Relaxed surfaces of WGe2 (Pnma)

Miller indices refer to the conventional cell with roughly a = 6.4 Å, b = 3.5 Å, c = 8.5 Å. A slab's termination, or an adsorbate's site, needn't be the most stable one. Unless it was free, the lattice is the bulk crystal's, which may come from another functional.

A (102) slab with O added as an adsorbate (48 Ge, 1 O and 24 W atoms), relaxed in r2SCAN with the first 36 atoms held:
73
Lattice="6.9326 0 0 0 15.3486 0 0 0 25.0045" pbc="T T F"
Ge 0.867 11.484 6.455
Ge 4.333 11.484 6.455
Ge 2.6 6.967 6.695
Ge 6.066 6.967 6.695
Ge 2.6 15.206 6.682
Ge 6.066 15.206 6.682
Ge 2.6 3.722 6.942
Ge 6.066 3.722 6.942
W 0.867 1.789 7.368
W 4.333 1.789 7.368
W 2.6 9.689 7.5
W 6.066 9.689 7.5
W 0.867 5.324 8.033
W 4.333 5.324 8.033
W 2.6 12.816 8.002
W 6.066 12.816 8.002
Ge 0.867 7.908 8.376
Ge 4.333 7.908 8.376
Ge 0.867 14.694 8.77
Ge 4.333 14.694 8.77
Ge 0.867 10.961 8.981
Ge 4.333 10.961 8.981
Ge 2.6 1.455 9.265
Ge 6.066 1.455 9.265
Ge 0.867 3.287 9.645
Ge 4.333 3.287 9.645
Ge 2.6 5.339 10.083
Ge 6.066 5.339 10.083
Ge 2.6 9.035 10.192
Ge 6.066 9.035 10.192
Ge 2.6 12.196 10.505
Ge 6.066 12.196 10.505
W 0.867 7.17 10.944
W 4.333 7.17 10.944
W 2.6 14.823 10.87
W 6.066 14.823 10.87
W 2.6 2.898 11.555
W 6.066 2.875 11.568
W 0.865 10.571 11.628
W 4.334 10.571 11.628
Ge 0.865 13.201 12.006
Ge 4.334 13.201 12.006
Ge 0.879 1.005 12.313
Ge 4.32 1.005 12.313
Ge 0.863 4.718 12.41
Ge 4.337 4.718 12.41
Ge 2.6 6.775 12.847
Ge 6.066 6.764 12.86
Ge 0.863 8.593 13.234
Ge 4.337 8.593 13.234
Ge 6.066 14.485 13.524
Ge 2.6 14.343 13.558
Ge 2.6 10.703 13.717
Ge 6.066 10.697 13.72
Ge 6.066 2.133 14.144
Ge 2.6 2.215 14.083
W 6.066 4.711 14.463
W 2.6 4.778 14.456
W 0.846 12.57 14.513
W 4.354 12.57 14.513
W 0.984 0.384 15.042
W 4.216 0.384 15.042
W 6.066 8.237 15.139
W 2.6 8.255 15.125
Ge 0.868 6.317 15.574
Ge 4.331 6.317 15.574
Ge 0.862 3.111 15.81
Ge 4.338 3.111 15.81
Ge 0.865 10.165 15.793
Ge 4.335 10.165 15.793
Ge 6.066 13.975 15.99
O 2.6 15.282 16.255
Ge 2.6 13.264 16.356

A (102) slab with O added as an adsorbate (48 Ge, 1 O and 24 W atoms), relaxed in r2SCAN with the first 36 atoms held:
73
Lattice="6.9326 0 0 0 15.3486 0 0 0 25.0045" pbc="T T F"
Ge 0.867 11.484 6.455
Ge 4.333 11.484 6.455
Ge 2.6 6.967 6.695
Ge 6.066 6.967 6.695
Ge 2.6 15.206 6.682
Ge 6.066 15.206 6.682
Ge 2.6 3.722 6.942
Ge 6.066 3.722 6.942
W 0.867 1.789 7.368
W 4.333 1.789 7.368
W 2.6 9.689 7.5
W 6.066 9.689 7.5
W 0.867 5.324 8.033
W 4.333 5.324 8.033
W 2.6 12.816 8.002
W 6.066 12.816 8.002
Ge 0.867 7.908 8.376
Ge 4.333 7.908 8.376
Ge 0.867 14.694 8.77
Ge 4.333 14.694 8.77
Ge 0.867 10.961 8.981
Ge 4.333 10.961 8.981
Ge 2.6 1.455 9.265
Ge 6.066 1.455 9.265
Ge 0.867 3.287 9.645
Ge 4.333 3.287 9.645
Ge 2.6 5.339 10.083
Ge 6.066 5.339 10.083
Ge 2.6 9.035 10.192
Ge 6.066 9.035 10.192
Ge 2.6 12.196 10.505
Ge 6.066 12.196 10.505
W 0.867 7.17 10.944
W 4.333 7.17 10.944
W 2.6 14.823 10.87
W 6.066 14.823 10.87
W 2.598 2.882 11.567
W 6.067 2.882 11.567
W 0.867 10.577 11.636
W 4.333 10.573 11.629
Ge 0.867 13.205 12.002
Ge 4.333 13.2 11.998
Ge 0.867 0.998 12.29
Ge 4.333 1.004 12.309
Ge 0.867 4.715 12.422
Ge 4.333 4.718 12.407
Ge 2.601 6.774 12.865
Ge 6.065 6.774 12.865
Ge 0.867 8.599 13.248
Ge 4.333 8.601 13.233
Ge 2.604 14.417 13.534
Ge 6.062 14.417 13.534
Ge 2.598 10.699 13.732
Ge 6.067 10.699 13.732
Ge 2.597 2.134 14.094
Ge 6.069 2.134 14.094
W 2.618 4.721 14.484
W 6.048 4.721 14.484
W 0.867 12.584 14.496
W 4.333 12.566 14.488
W 4.333 0.36 14.989
W 0.867 0.434 15.137
W 2.62 8.268 15.134
W 6.046 8.268 15.134
Ge 4.333 6.33 15.61
Ge 0.867 6.355 15.562
Ge 4.333 3.032 15.821
Ge 0.867 3.405 15.845
Ge 0.867 10.2 15.834
Ge 4.333 10.205 15.813
Ge 2.618 13.886 16.056
Ge 6.048 13.886 16.056
O 0.867 1.711 16.581

A (102) slab with OH added as an adsorbate (48 Ge, 1 H, 1 O and 24 W atoms), relaxed in r2SCAN with the first 36 atoms held:
74
Lattice="6.9326 0 0 0 15.3486 0 0 0 25.0045" pbc="T T F"
Ge 0.867 11.484 6.455
Ge 4.333 11.484 6.455
Ge 2.6 6.967 6.695
Ge 6.066 6.967 6.695
Ge 2.6 15.206 6.682
Ge 6.066 15.206 6.682
Ge 2.6 3.722 6.942
Ge 6.066 3.722 6.942
W 0.867 1.789 7.368
W 4.333 1.789 7.368
W 2.6 9.689 7.5
W 6.066 9.689 7.5
W 0.867 5.324 8.033
W 4.333 5.324 8.033
W 2.6 12.816 8.002
W 6.066 12.816 8.002
Ge 0.867 7.908 8.376
Ge 4.333 7.908 8.376
Ge 0.867 14.694 8.77
Ge 4.333 14.694 8.77
Ge 0.867 10.961 8.981
Ge 4.333 10.961 8.981
Ge 2.6 1.455 9.265
Ge 6.066 1.455 9.265
Ge 0.867 3.287 9.645
Ge 4.333 3.287 9.645
Ge 2.6 5.339 10.083
Ge 6.066 5.339 10.083
Ge 2.6 9.035 10.192
Ge 6.066 9.035 10.192
Ge 2.6 12.196 10.505
Ge 6.066 12.196 10.505
W 0.867 7.17 10.944
W 4.333 7.17 10.944
W 2.6 14.823 10.87
W 6.066 14.823 10.87
W 2.6 2.89 11.558
W 6.066 2.882 11.552
W 0.866 10.567 11.624
W 4.334 10.567 11.624
Ge 0.883 13.209 12.012
Ge 4.316 13.209 12.012
Ge 0.874 0.999 12.318
Ge 4.326 0.999 12.317
Ge 0.864 4.715 12.414
Ge 4.336 4.716 12.414
Ge 2.6 6.764 12.849
Ge 6.066 6.763 12.857
Ge 0.864 8.587 13.231
Ge 4.336 8.587 13.231
Ge 6.066 14.441 13.518
Ge 2.599 10.689 13.691
Ge 6.066 10.687 13.72
Ge 2.599 14.362 13.658
Ge 6.067 2.147 14.103
Ge 2.599 2.187 14.084
W 6.066 4.727 14.465
W 2.6 4.759 14.467
W 0.842 12.537 14.51
W 4.357 12.536 14.509
W 0.853 0.416 15.028
W 4.347 0.417 15.024
W 6.066 8.238 15.136
W 2.6 8.253 15.126
Ge 0.865 6.324 15.575
Ge 4.335 6.324 15.575
Ge 0.855 3.108 15.786
Ge 4.345 3.109 15.785
Ge 0.879 10.154 15.795
Ge 4.321 10.154 15.794
Ge 6.064 13.941 16.017
O 2.603 0.069 16.326
Ge 2.601 12.858 16.428
H 2.606 0.618 17.119

A (102) slab with OH added as an adsorbate (48 Ge, 1 H, 1 O and 24 W atoms), relaxed in r2SCAN with the first 36 atoms held:
74
Lattice="6.9326 0 0 0 15.3486 0 0 0 25.0045" pbc="T T F"
Ge 0.867 11.484 6.455
Ge 4.333 11.484 6.455
Ge 2.6 6.967 6.695
Ge 6.066 6.967 6.695
Ge 2.6 15.206 6.682
Ge 6.066 15.206 6.682
Ge 2.6 3.722 6.942
Ge 6.066 3.722 6.942
W 0.867 1.789 7.368
W 4.333 1.789 7.368
W 2.6 9.689 7.5
W 6.066 9.689 7.5
W 0.867 5.324 8.033
W 4.333 5.324 8.033
W 2.6 12.816 8.002
W 6.066 12.816 8.002
Ge 0.867 7.908 8.376
Ge 4.333 7.908 8.376
Ge 0.867 14.694 8.77
Ge 4.333 14.694 8.77
Ge 0.867 10.961 8.981
Ge 4.333 10.961 8.981
Ge 2.6 1.455 9.265
Ge 6.066 1.455 9.265
Ge 0.867 3.287 9.645
Ge 4.333 3.287 9.645
Ge 2.6 5.339 10.083
Ge 6.066 5.339 10.083
Ge 2.6 9.035 10.192
Ge 6.066 9.035 10.192
Ge 2.6 12.196 10.505
Ge 6.066 12.196 10.505
W 0.867 7.17 10.944
W 4.333 7.17 10.944
W 2.6 14.823 10.87
W 6.066 14.823 10.87
W 2.6 2.879 11.562
W 6.066 2.877 11.565
W 0.867 10.574 11.635
W 4.333 10.574 11.635
Ge 0.869 13.201 11.999
Ge 4.331 13.201 11.998
Ge 0.869 1.011 12.314
Ge 4.331 1.011 12.314
Ge 0.867 4.709 12.424
Ge 4.333 4.709 12.423
Ge 2.6 6.766 12.858
Ge 6.066 6.764 12.864
Ge 0.865 8.598 13.242
Ge 4.335 8.599 13.243
Ge 2.6 14.431 13.515
Ge 6.066 14.435 13.515
Ge 2.6 10.717 13.731
Ge 6.066 10.719 13.735
Ge 2.6 2.136 14.135
Ge 6.066 2.142 14.142
W 2.6 4.732 14.471
W 6.066 4.721 14.473
W 0.874 12.602 14.512
W 4.326 12.599 14.509
W 0.871 0.344 15.001
W 4.329 0.342 15.004
W 2.6 8.263 15.137
W 6.066 8.269 15.143
Ge 0.865 6.328 15.562
Ge 4.335 6.328 15.562
Ge 0.872 3.078 15.814
Ge 4.328 3.079 15.815
Ge 0.877 10.199 15.817
Ge 4.322 10.2 15.818
Ge 6.065 13.927 16.048
Ge 2.602 13.877 16.142
O 2.607 13.527 17.905
H 2.622 14.346 18.411

A (102) slab (48 Ge and 24 W atoms), relaxed in r2SCAN with the first 36 atoms held:
72
Lattice="6.9326 0 0 0 15.3486 0 0 0 25.0045" pbc="T T F"
Ge 0.867 11.484 6.455
Ge 4.333 11.484 6.455
Ge 2.6 6.967 6.695
Ge 6.066 6.967 6.695
Ge 2.6 15.206 6.682
Ge 6.066 15.206 6.682
Ge 2.6 3.722 6.942
Ge 6.066 3.722 6.942
W 0.867 1.789 7.368
W 4.333 1.789 7.368
W 2.6 9.689 7.5
W 6.066 9.689 7.5
W 0.867 5.324 8.033
W 4.333 5.324 8.033
W 2.6 12.816 8.002
W 6.066 12.816 8.002
Ge 0.867 7.908 8.376
Ge 4.333 7.908 8.376
Ge 0.867 14.694 8.77
Ge 4.333 14.694 8.77
Ge 0.867 10.961 8.981
Ge 4.333 10.961 8.981
Ge 2.6 1.455 9.265
Ge 6.066 1.455 9.265
Ge 0.867 3.287 9.645
Ge 4.333 3.287 9.645
Ge 2.6 5.339 10.083
Ge 6.066 5.339 10.083
Ge 2.6 9.035 10.192
Ge 6.066 9.035 10.192
Ge 2.6 12.196 10.505
Ge 6.066 12.196 10.505
W 0.867 7.17 10.944
W 4.333 7.17 10.944
W 2.6 14.823 10.87
W 6.066 14.823 10.87
W 2.6 2.879 11.559
W 6.066 2.876 11.562
W 0.867 10.573 11.636
W 4.333 10.573 11.636
Ge 0.866 13.201 12.001
Ge 4.333 13.201 12.001
Ge 0.869 1.012 12.313
Ge 4.33 1.012 12.313
Ge 0.866 4.71 12.422
Ge 4.333 4.71 12.422
Ge 2.6 6.763 12.86
Ge 6.066 6.761 12.861
Ge 0.866 8.594 13.24
Ge 4.334 8.594 13.241
Ge 2.6 14.428 13.527
Ge 6.066 14.444 13.523
Ge 2.6 10.699 13.736
Ge 6.066 10.704 13.735
Ge 2.6 2.141 14.126
Ge 6.066 2.135 14.133
W 2.6 4.725 14.469
W 6.066 4.721 14.472
W 0.87 12.58 14.501
W 4.33 12.58 14.501
W 0.878 0.356 15.006
W 4.321 0.356 15.006
W 2.599 8.254 15.135
W 6.066 8.26 15.138
Ge 0.866 6.324 15.563
Ge 4.334 6.325 15.563
Ge 0.869 3.078 15.811
Ge 4.331 3.078 15.811
Ge 0.869 10.189 15.824
Ge 4.33 10.189 15.824
Ge 6.066 13.904 16.033
Ge 2.6 13.915 16.07
